Relaxed structures: Pnma GdAlO3(100) on P42/nmc HfO2(001)

2 cells of GdAlO3(100) on 6 of HfO2(001), with [010] along [100]; the film is strained by +2.5% and −3.7% in the plane and +1.1% along its normal. The learned potential PET-MAD placed the film on the substrate, for up to three pairs of terminations. DFT then relaxed up to 6 Å on each side of the interface, with the rest of the substrate held and the rest of the film rigid, and the same atoms of each slab alone.

The interface (28 Al, 28 Gd, 42 Hf and 168 O atoms), relaxed in r2SCAN+rVV10:
266
Lattice="7.1284 0 0 0 10.6927 0 0 0 50.4" pbc="T T F"
O 1.755 0.008 6.915
O 5.319 0.008 6.915
O 1.755 3.572 6.915
O 5.319 3.572 6.915
O 1.755 7.136 6.915
O 5.319 7.136 6.915
Hf 1.76 1.789 7.859
Hf 5.324 1.789 7.859
Hf 1.76 5.354 7.859
Hf 5.324 5.354 7.859
Hf 1.76 8.918 7.859
Hf 5.324 8.918 7.859
O 3.543 1.791 8.793
O 7.107 1.791 8.793
O 3.543 5.355 8.793
O 7.107 5.355 8.793
O 3.543 8.92 8.793
O 7.107 8.92 8.793
O 1.761 0.007 9.524
O 5.325 0.007 9.524
O 1.761 3.571 9.524
O 5.325 3.571 9.524
O 1.761 7.135 9.524
O 5.325 7.135 9.524
Hf 3.541 0.001 10.497
Hf 7.105 0.001 10.497
Hf 3.541 3.565 10.497
Hf 7.105 3.565 10.497
Hf 3.541 7.129 10.497
Hf 7.105 7.129 10.497
O 3.56 1.783 11.496
O 7.124 1.783 11.496
O 3.56 5.347 11.496
O 7.124 5.347 11.496
O 3.56 8.911 11.496
O 7.124 8.911 11.496
O 1.784 0 12.094
O 5.348 0 12.094
O 1.784 3.564 12.094
O 5.348 3.564 12.094
O 1.784 7.129 12.094
O 5.348 7.129 12.094
Hf 1.782 1.782 13.107
Hf 5.346 1.782 13.107
Hf 1.782 5.346 13.107
Hf 5.346 5.346 13.107
Hf 1.782 8.911 13.107
Hf 5.346 8.911 13.107
O 0 1.782 14.145
O 3.564 1.782 14.145
O 0 5.346 14.145
O 3.564 5.346 14.145
O 0 8.911 14.145
O 3.564 8.911 14.145
O 1.782 0 14.645
O 5.346 0 14.645
O 1.782 3.564 14.645
O 5.346 3.564 14.645
O 1.782 7.128 14.645
O 5.346 7.128 14.645
Hf 0 0 15.683
Hf 3.564 0 15.683
Hf 0 3.564 15.683
Hf 3.564 3.564 15.683
Hf 0 7.128 15.683
Hf 3.564 7.128 15.683
O 0 1.782 16.722
O 3.564 1.782 16.722
O 0 5.346 16.722
O 3.564 5.346 16.722
O 0 8.911 16.722
O 3.564 8.911 16.722
O 1.782 0 17.221
O 5.346 0 17.221
O 1.782 3.564 17.221
O 5.346 3.564 17.221
O 1.782 7.128 17.221
O 5.346 7.128 17.221
Hf 1.782 1.782 18.259
Hf 5.346 1.782 18.259
Hf 1.782 5.346 18.259
Hf 5.346 5.346 18.259
Hf 1.782 8.911 18.259
Hf 5.346 8.911 18.259
O 0.002 5.413 19.249
O 0 1.75 19.302
O 3.564 1.756 19.294
O 3.566 5.409 19.26
O 0 8.945 19.282
O 3.564 8.949 19.279
O 1.779 3.562 19.841
O 5.349 3.56 19.841
O 1.785 7.176 19.826
O 5.343 7.177 19.826
O 1.78 10.686 19.887
O 5.348 10.685 19.885
Hf 3.564 7.083 20.825
Hf 7.128 7.088 20.804
Hf 3.563 3.494 20.926
Hf 7.127 3.508 20.906
Hf 3.564 10.659 20.855
Hf 7.128 10.671 20.86
O 7.091 5.34 21.75
O 3.537 5.336 21.785
O 0.006 1.712 21.913
O 3.576 1.685 21.897
O 0.004 8.882 21.879
O 3.564 8.889 21.887
O 1.815 3.511 22.458
O 5.331 3.515 22.465
O 1.78 7.092 22.462
O 5.345 7.094 22.465
O 1.76 10.64 22.614
O 5.378 10.639 22.609
Hf 1.757 8.821 23.404
Hf 5.379 8.823 23.404
Hf 1.743 1.753 23.545
Hf 5.375 1.752 23.542
Hf 1.849 5.31 23.465
Hf 5.433 5.312 23.47
O 0.07 4.889 24.183
O 3.626 5.011 24.314
O 3.562 2.278 24.389
O 7.125 2.335 24.403
O 0.003 8.609 24.459
O 3.57 8.651 24.489
O 1.691 0.786 25.502
O 5.451 0.782 25.498
O 5.519 6.345 25.557
O 1.674 6.354 25.558
Gd 3.589 7.301 26.349
Gd 3.576 1.9 26.543
Gd 0.011 2.077 26.693
O 0.016 4.367 26.728
Gd 0.022 7.49 26.709
Al 1.735 4.911 26.771
Al 5.425 4.908 26.774
O 0.016 9.767 26.818
Al 1.751 10.202 26.798
Al 5.408 10.202 26.798
O 3.582 5.102 26.892
O 3.579 10.388 26.871
O 2.049 3.227 27.642
O 5.11 3.224 27.641
O 2.072 8.56 27.664
O 5.092 8.562 27.666
O 1.549 0.637 28.203
O 5.612 0.637 28.203
O 1.515 5.956 28.23
O 5.645 5.956 28.232
Gd 3.58 4.814 29.132
Gd 3.581 10.125 29.144
O 0.015 2.545 29.223
O 0.017 7.909 29.205
Al 1.778 2.144 29.278
Al 5.381 2.144 29.279
Al 1.78 7.479 29.269
Al 5.382 7.48 29.271
O 3.58 1.745 29.359
O 3.581 7.093 29.381
Gd 0.017 4.806 29.524
Gd 0.017 10.169 29.512
O 2.093 3.643 30.42
O 5.072 3.647 30.421
O 2.086 8.992 30.421
O 5.079 8.995 30.423
O 1.516 0.964 30.818
O 5.642 0.962 30.823
O 1.513 6.313 30.824
O 5.646 6.312 30.83
Gd 3.576 2.154 31.714
Gd 3.576 7.5 31.714
O 0.028 4.333 31.855
O 0.028 9.679 31.855
Al 1.797 4.791 31.956
Al 5.362 4.79 31.955
Al 1.797 10.137 31.956
Al 5.362 10.137 31.955
O 3.567 5.249 32.054
O 3.567 10.595 32.054
Gd 0.019 2.082 32.193
Gd 0.019 7.428 32.193
O 2.126 3.239 33.096
O 5.056 3.264 33.091
O 2.126 8.585 33.096
O 5.056 8.611 33.091
O 1.491 0.592 33.484
O 5.69 0.565 33.481
O 1.491 5.938 33.484
O 5.69 5.912 33.481
Gd 3.582 4.753 34.384
Gd 3.582 10.099 34.384
O 0.002 2.575 34.523
O 0.002 7.921 34.523
Al 1.798 2.117 34.622
Al 5.362 2.116 34.622
Al 1.798 7.463 34.622
Al 5.362 7.463 34.622
O 3.593 1.659 34.721
O 3.593 7.005 34.721
Gd 0.012 4.829 34.862
Gd 0.012 10.175 34.862
O 2.104 3.642 35.762
O 5.033 3.67 35.762
O 2.104 8.988 35.762
O 5.033 9.017 35.762
O 1.469 0.996 36.149
O 1.469 6.342 36.149
O 5.667 0.971 36.153
O 5.667 6.317 36.153
Gd 3.576 2.154 37.05
Gd 3.576 7.5 37.05
O 0.028 4.333 37.191
O 0.028 9.679 37.191
Al 1.797 4.791 37.292
Al 5.362 4.79 37.291
Al 1.797 10.137 37.292
Al 5.362 10.137 37.291
O 3.567 5.249 37.39
O 3.567 10.595 37.39
Gd 0.019 2.082 37.529
Gd 0.019 7.428 37.529
O 2.108 3.226 38.387
O 5.052 3.228 38.381
O 2.108 8.572 38.387
O 5.052 8.575 38.381
O 1.481 0.579 38.827
O 5.671 0.575 38.826
O 1.481 5.926 38.827
O 5.671 5.922 38.826
Gd 3.577 4.776 39.651
Gd 3.577 10.123 39.651
O 0.013 2.556 39.896
O 0.013 7.903 39.896
Al 1.811 2.12 39.959
Al 5.345 2.119 39.957
Al 1.811 7.466 39.959
Al 5.345 7.465 39.957
O 3.578 1.661 40.062
O 3.578 7.007 40.062
Gd 0.014 4.897 40.247
Gd 0.014 10.244 40.247
O 2.095 3.702 40.98
O 5.06 3.701 40.979
O 2.095 9.048 40.98
O 5.06 9.048 40.979
O 1.521 0.957 41.543
O 5.635 0.956 41.542
O 1.521 6.303 41.543
O 5.635 6.303 41.542
Gd 3.578 2.058 42.443
Gd 3.578 7.405 42.443
O 0.013 4.543 42.607
Al 1.893 4.604 42.557
Al 5.263 4.604 42.556
O 0.013 9.889 42.607
Al 1.893 9.95 42.557
Al 5.263 9.95 42.556
Gd 0.013 2.263 42.779
Gd 0.013 7.61 42.779
O 3.578 5.229 42.888
O 3.578 10.575 42.888
O 1.927 3.041 43.515
O 5.229 3.042 43.516
O 1.927 8.387 43.515
O 5.229 8.388 43.516

The strained slab of Pnma GdAlO3(100) alone (28 Al, 28 Gd and 84 O atoms), relaxed in r2SCAN+rVV10:
140
Lattice="7.1284 0 0 0 10.6927 0 0 0 32" pbc="T T F"
O 1.683 1.179 7.062
O 5.486 1.179 7.064
O 1.683 6.526 7.062
O 5.486 6.526 7.063
O 0.02 4.377 7.716
O 0.02 9.722 7.715
Gd 3.584 1.985 7.847
Gd 3.584 7.333 7.843
Al 1.709 4.983 8.032
O 3.584 4.998 7.971
Al 5.46 4.982 8.033
Al 1.709 10.329 8.031
O 3.584 10.342 7.97
Al 5.46 10.328 8.033
Gd 0.02 2.165 8.15
Gd 0.02 7.51 8.151
O 2.041 3.322 9.091
O 5.127 3.322 9.091
O 2.041 8.668 9.091
O 5.127 8.668 9.091
O 1.521 0.575 9.59
O 5.649 0.575 9.592
O 1.52 5.922 9.591
O 5.65 5.921 9.593
Gd 3.585 4.701 10.378
Gd 3.585 10.046 10.378
O 0.02 2.536 10.586
O 0.02 7.883 10.587
O 3.586 1.715 10.661
Al 1.786 2.118 10.657
Al 5.385 2.118 10.658
O 3.586 7.061 10.662
Al 1.786 7.465 10.657
Al 5.385 7.465 10.659
Gd 0.022 4.798 10.928
Gd 0.022 10.144 10.928
O 2.11 3.63 11.803
O 5.064 3.633 11.804
O 2.11 8.976 11.803
O 5.064 8.98 11.805
O 1.514 0.969 12.201
O 5.653 0.967 12.207
O 1.514 6.315 12.201
O 5.653 6.313 12.207
Gd 3.581 2.153 13.091
Gd 3.581 7.499 13.091
O 0.033 4.332 13.232
O 0.033 9.678 13.232
Al 1.802 4.789 13.333
Al 5.366 4.789 13.332
Al 1.802 10.135 13.333
Al 5.366 10.135 13.332
O 3.571 5.247 13.431
O 3.571 10.593 13.431
Gd 0.023 2.08 13.57
Gd 0.023 7.427 13.57
O 2.131 3.237 14.473
O 5.061 3.263 14.468
O 2.131 8.583 14.473
O 5.061 8.609 14.468
O 1.496 0.59 14.861
O 5.694 0.564 14.859
O 1.496 5.937 14.861
O 5.694 5.91 14.859
Gd 3.587 4.751 15.761
Gd 3.587 10.098 15.761
O 0.007 2.573 15.9
O 0.007 7.92 15.9
Al 1.802 2.115 15.999
Al 5.367 2.115 15.999
Al 1.802 7.462 15.999
Al 5.367 7.461 15.999
O 3.598 1.658 16.098
O 3.598 7.004 16.098
Gd 0.017 4.827 16.239
Gd 0.017 10.174 16.239
O 2.109 3.64 17.139
O 5.037 3.669 17.14
O 2.109 8.986 17.139
O 5.037 9.015 17.14
O 1.473 0.994 17.527
O 5.672 0.969 17.53
O 1.473 6.341 17.527
O 5.672 6.316 17.53
Gd 3.581 2.153 18.427
Gd 3.581 7.499 18.427
O 0.033 4.332 18.568
O 0.033 9.678 18.568
Al 1.802 4.789 18.669
Al 5.366 4.789 18.669
Al 1.802 10.135 18.669
Al 5.366 10.135 18.669
O 3.571 5.247 18.767
O 3.571 10.593 18.767
Gd 0.023 2.08 18.906
Gd 0.023 7.427 18.906
O 2.112 3.224 19.765
O 5.057 3.227 19.759
O 2.112 8.571 19.765
O 5.057 8.573 19.759
O 1.486 0.578 20.205
O 5.675 0.574 20.203
O 1.486 5.924 20.205
O 5.675 5.92 20.203
Gd 3.582 4.775 21.029
Gd 3.582 10.121 21.029
Al 1.816 2.118 21.336
Al 5.349 2.118 21.334
O 0.018 2.555 21.273
Al 1.816 7.465 21.336
Al 5.349 7.464 21.334
O 0.018 7.901 21.273
O 3.583 1.659 21.439
O 3.583 7.005 21.439
Gd 0.018 4.896 21.624
Gd 0.018 10.242 21.624
O 2.1 3.7 22.357
O 5.065 3.7 22.356
O 2.1 9.046 22.357
O 5.065 9.046 22.356
O 1.526 0.956 22.92
O 5.639 0.955 22.92
O 1.526 6.302 22.92
O 5.639 6.301 22.92
Gd 3.582 2.057 23.821
Gd 3.582 7.403 23.821
Al 1.897 4.602 23.934
Al 5.268 4.602 23.933
Al 1.897 9.948 23.934
Al 5.268 9.948 23.933
O 0.018 4.541 23.984
O 0.018 9.887 23.984
Gd 0.018 2.262 24.156
Gd 0.018 7.608 24.156
O 3.583 5.228 24.265
O 3.583 10.574 24.265
O 1.932 3.04 24.892
O 5.233 3.04 24.893
O 1.932 8.386 24.892
O 5.233 8.386 24.893
